Relaxed structures: Na2PdCl6

Sheets with different numbers of (0001) layers were taken from layered Na2PdCl6, stacked as in the bulk. Indices refer to the conventional cell of the ordered crystal (R-3). Each sheet stands free in vacuum, and its atoms and in-plane lattice relaxed.

Na2PdCl6 (R-3), relaxed in rVV10 (our DFT code):
{"group": "R-3", "cell": {"a": 6.715, "c": 15.959}, "sites": [["Cl", "18f", 0.0199, 0.6131, 0.7517], ["Na", "6c", 0, 0, 0.2981], ["Pd", "3a", 0, 0, 0]]}

Na2PdCl6 (R-3), relaxed in r2SCAN+D3(BJ) (our DFT code):
{"group": "R-3", "cell": {"a": 6.65, "c": 16.145}, "sites": [["Cl", "18f", 0.0228, 0.6126, 0.7495], ["Na", "6c", 0, 0, 0.2993], ["Pd", "3a", 0, 0, 0]]}

A sheet of Na2PdCl6 (R-3), 1 layer, relaxed in HSE06+D3 (VASP):
9
Lattice="6.7012 0 0 -3.3506 5.8034 0 0 0 15.7154" pbc="T T F"
Cl -0.814 1.696 6.505
Cl 2.289 4.25 6.505
Cl -1.475 5.661 6.505
Na 3.351 1.934 7.62
Pd 0 0 7.858
Na 0 3.869 8.096
Cl 4.825 0.143 9.211
Cl 1.062 1.553 9.211
Cl 4.165 4.108 9.211

A sheet of Na2PdCl6 (R-3), 1 layer, relaxed in rVV10 (our DFT code):
9
Lattice="6.6564 0 0 -3.3282 5.7646 0 0 0 15.7154" pbc="T T F"
Cl -0.739 1.784 6.475
Cl 2.153 4.232 6.475
Cl -1.414 5.513 6.475
Na 3.328 1.922 7.467
Pd 0 0 7.858
Na 0 3.843 8.248
Cl 4.742 0.252 9.241
Cl 1.175 1.532 9.241
Cl 4.067 3.981 9.241

A sheet of Na2PdCl6 (R-3), 1 layer, relaxed in r2SCAN+D3(BJ) (our DFT code):
9
Lattice="6.6362 0 0 -3.3181 5.7471 0 0 0 15.7154" pbc="T T F"
Cl -0.765 1.737 6.498
Cl 2.197 4.216 6.498
Cl -1.431 5.542 6.498
Na 3.318 1.916 7.541
Pd 0 0 7.858
Na 0 3.831 8.175
Cl 4.749 0.205 9.218
Cl 1.121 1.531 9.218
Cl 4.084 4.01 9.218

A sheet of Na2PdCl6 (R-3), 2 layers, relaxed in HSE06+D3 (VASP):
18
Lattice="6.6927 0 0 -3.3463 5.796 0 0 0 21.0344" pbc="T T F"
Cl -0.727 1.748 6.397
Cl 2.196 4.292 6.397
Cl -1.469 5.551 6.397
Na 3.346 1.932 7.35
Pd 0 0 7.73
Na 0 3.864 8.209
Cl 4.826 0.246 9.077
Cl 1.146 1.494 9.077
Cl 4.067 4.057 9.077
Cl -1.146 2.37 11.957
Cl 1.867 3.618 11.957
Cl -0.72 5.603 11.957
Na 0 0 12.825
Pd 0 3.864 13.305
Na 3.346 1.932 13.684
Cl 0.727 2.116 14.638
Cl -1.877 4.109 14.638
Cl 1.151 5.368 14.638

A sheet of Na2PdCl6 (R-3), 2 layers, relaxed in rVV10 (our DFT code):
18
Lattice="6.6761 0 0 -3.338 5.7817 0 0 0 21.0344" pbc="T T F"
Cl -0.708 1.816 6.458
Cl 2.119 4.261 6.458
Cl -1.412 5.487 6.458
Na 3.338 1.927 7.374
Pd 0 0 7.818
Na 0 3.854 8.333
Cl 4.766 0.287 9.201
Cl 1.204 1.511 9.201
Cl 4.044 3.984 9.201
Cl -1.204 2.344 11.833
Cl 1.91 3.567 11.833
Cl -0.706 5.652 11.833
Na 0 0 12.701
Pd 0 3.854 13.217
Na 3.338 1.927 13.66
Cl 0.708 2.039 14.576
Cl -1.926 4.149 14.576
Cl 1.219 5.375 14.576

A sheet of Na2PdCl6 (R-3), 2 layers, relaxed in r2SCAN+D3(BJ) (our DFT code):
18
Lattice="6.6342 0 0 -3.3171 5.7454 0 0 0 21.0344" pbc="T T F"
Cl -0.706 1.777 6.455
Cl 2.131 4.245 6.455
Cl -1.425 5.468 6.455
Na 3.317 1.915 7.388
Pd 0 0 7.794
Na 0 3.83 8.285
Cl 4.757 0.274 9.153
Cl 1.176 1.488 9.153
Cl 4.018 3.983 9.153
Cl -1.176 2.342 11.881
Cl 1.877 3.556 11.881
Cl -0.701 5.593 11.881
Na 0 0 12.749
Pd 0 3.83 13.241
Na 3.317 1.915 13.646
Cl 0.706 2.053 14.579
Cl -1.892 4.108 14.579
Cl 1.186 5.33 14.579

A sheet of Na2PdCl6 (R-3), 3 layers, relaxed in HSE06+D3 (VASP):
27
Lattice="6.7017 0 0 -3.3508 5.8038 0 0 0 26.3534" pbc="T T F"
Cl -0.738 1.745 6.341
Cl 2.208 4.292 6.341
Cl -1.47 5.57 6.341
Na 3.351 1.935 7.315
Pd 0 0 7.67
Na 0 3.869 8.144
Cl 4.836 0.234 9.02
Cl 1.135 1.499 9.02
Cl 4.081 4.071 9.02
Cl -1.202 2.403 11.854
Cl 1.871 3.561 11.854
Cl -0.669 5.644 11.854
Na 0 0 12.601
Pd 0 3.869 13.177
Na 3.351 1.935 13.752
Cl 0.669 2.095 14.5
Cl -1.871 4.177 14.5
Cl 1.202 5.336 14.5
Cl 2.216 0.436 17.333
Cl 5.217 1.701 17.333
Cl 2.62 3.667 17.333
Na 0 3.869 18.21
Pd 3.351 1.935 18.683
Na 0 0 19.038
Cl 4.088 0.189 20.013
Cl 1.47 2.168 20.013
Cl 4.494 3.446 20.013

A sheet of Na2PdCl6 (R-3), 3 layers, relaxed in rVV10 (our DFT code):
27
Lattice="6.6898 0 0 -3.3449 5.7935 0 0 0 26.3534" pbc="T T F"
Cl -0.723 1.812 6.455
Cl 2.138 4.261 6.455
Cl -1.414 5.514 6.455
Na 3.345 1.931 7.396
Pd 0 0 7.814
Na 0 3.862 8.304
Cl 4.779 0.269 9.201
Cl 1.188 1.521 9.201
Cl 4.068 4.004 9.201
Cl -1.254 2.368 11.821
Cl 1.921 3.524 11.821
Cl -0.667 5.695 11.821
Na 0 0 12.568
Pd 0 3.862 13.177
Na 3.345 1.931 13.785
Cl 0.667 2.029 14.532
Cl -1.921 4.201 14.532
Cl 1.254 5.356 14.532
Cl 2.157 0.411 17.153
Cl 5.256 1.663 17.153
Cl 2.622 3.72 17.153
Na 0 3.862 18.05
Pd 3.345 1.931 18.54
Na 0 0 18.958
Cl 4.068 0.12 19.898
Cl 1.414 2.211 19.898
Cl 4.552 3.463 19.898

A sheet of Na2PdCl6 (R-3), 3 layers, relaxed in r2SCAN+D3(BJ) (our DFT code):
27
Lattice="6.6439 0 0 -3.3219 5.7538 0 0 0 26.3534" pbc="T T F"
Cl -0.72 1.773 6.444
Cl 2.146 4.244 6.444
Cl -1.426 5.491 6.444
Na 3.322 1.918 7.4
Pd 0 0 7.781
Na 0 3.836 8.252
Cl 4.768 0.257 9.143
Cl 1.161 1.496 9.143
Cl 4.037 4 9.143
Cl -1.232 2.371 11.845
Cl 1.884 3.502 11.845
Cl -0.653 5.635 11.845
Na 0 0 12.587
Pd 0 3.836 13.177
Na 3.322 1.918 13.766
Cl 0.653 2.037 14.508
Cl -1.884 4.17 14.508
Cl 1.232 5.301 14.508
Cl 2.161 0.422 17.21
Cl 5.198 1.661 17.21
Cl 2.607 3.672 17.21
Na 0 3.836 18.101
Pd 3.322 1.918 18.573
Na 0 0 18.954
Cl 4.042 0.145 19.91
Cl 1.426 2.181 19.91
Cl 4.498 3.428 19.91

A sheet of Na2PdCl6 (R-3), 4 layers, relaxed in rVV10 (our DFT code):
36
Lattice="6.697 0 0 -3.3485 5.7998 0 0 0 31.6725" pbc="T T F"
Cl -0.724 1.812 6.458
Cl 2.141 4.266 6.458
Cl -1.417 5.521 6.458
Na 3.348 1.933 7.399
Pd 0 0 7.816
Na 0 3.867 8.305
Cl 4.785 0.268 9.201
Cl 1.189 1.522 9.201
Cl 4.072 4.009 9.201
Cl -1.245 2.364 11.814
Cl 1.924 3.539 11.814
Cl -0.678 5.696 11.814
Na 0 0 12.584
Pd 0 3.867 13.17
Na 3.348 1.933 13.757
Cl 0.68 2.042 14.529
Cl -1.921 4.19 14.529
Cl 1.24 5.368 14.529
Cl 2.108 0.432 17.143
Cl 5.269 1.61 17.143
Cl 2.668 3.758 17.143
Na 0 3.867 17.915
Pd 3.348 1.933 18.503
Na 0 0 19.088
Cl 4.027 0.104 19.858
Cl 1.425 2.261 19.858
Cl 4.594 3.436 19.858
Cl -0.724 1.79 22.472
Cl 2.16 4.278 22.472
Cl -1.436 5.531 22.472
Na 3.348 1.933 23.368
Pd 0 0 23.857
Na 0 3.867 24.274
Cl 4.766 0.279 25.214
Cl 1.207 1.533 25.214
Cl 4.073 3.988 25.214

A sheet of Na2PdCl6 (R-3), 4 layers, relaxed in r2SCAN+D3(BJ) (our DFT code):
36
Lattice="6.6492 0 0 -3.3246 5.7584 0 0 0 31.6725" pbc="T T F"
Cl -0.721 1.774 6.443
Cl 2.149 4.247 6.443
Cl -1.428 5.496 6.443
Na 3.325 1.919 7.4
Pd 0 0 7.779
Na 0 3.839 8.25
Cl 4.772 0.257 9.14
Cl 1.161 1.498 9.14
Cl 4.041 4.004 9.14
Cl -1.225 2.367 11.832
Cl 1.887 3.514 11.832
Cl -0.662 5.636 11.832
Na 0 0 12.592
Pd 0 3.839 13.162
Na 3.325 1.919 13.739
Cl 0.663 2.047 14.497
Cl -1.883 4.16 14.497
Cl 1.22 5.309 14.497
Cl 2.105 0.449 17.175
Cl 5.208 1.598 17.175
Cl 2.661 3.711 17.175
Na 0 3.839 17.933
Pd 3.325 1.919 18.511
Na 0 0 19.081
Cl 3.987 0.122 19.841
Cl 1.437 2.245 19.841
Cl 4.55 3.391 19.841
Cl -0.716 1.754 22.532
Cl 2.163 4.261 22.532
Cl -1.447 5.502 22.532
Na 3.325 1.919 23.422
Pd 0 0 23.893
Na 0 3.839 24.273
Cl 4.753 0.262 25.229
Cl 1.175 1.511 25.229
Cl 4.046 3.985 25.229
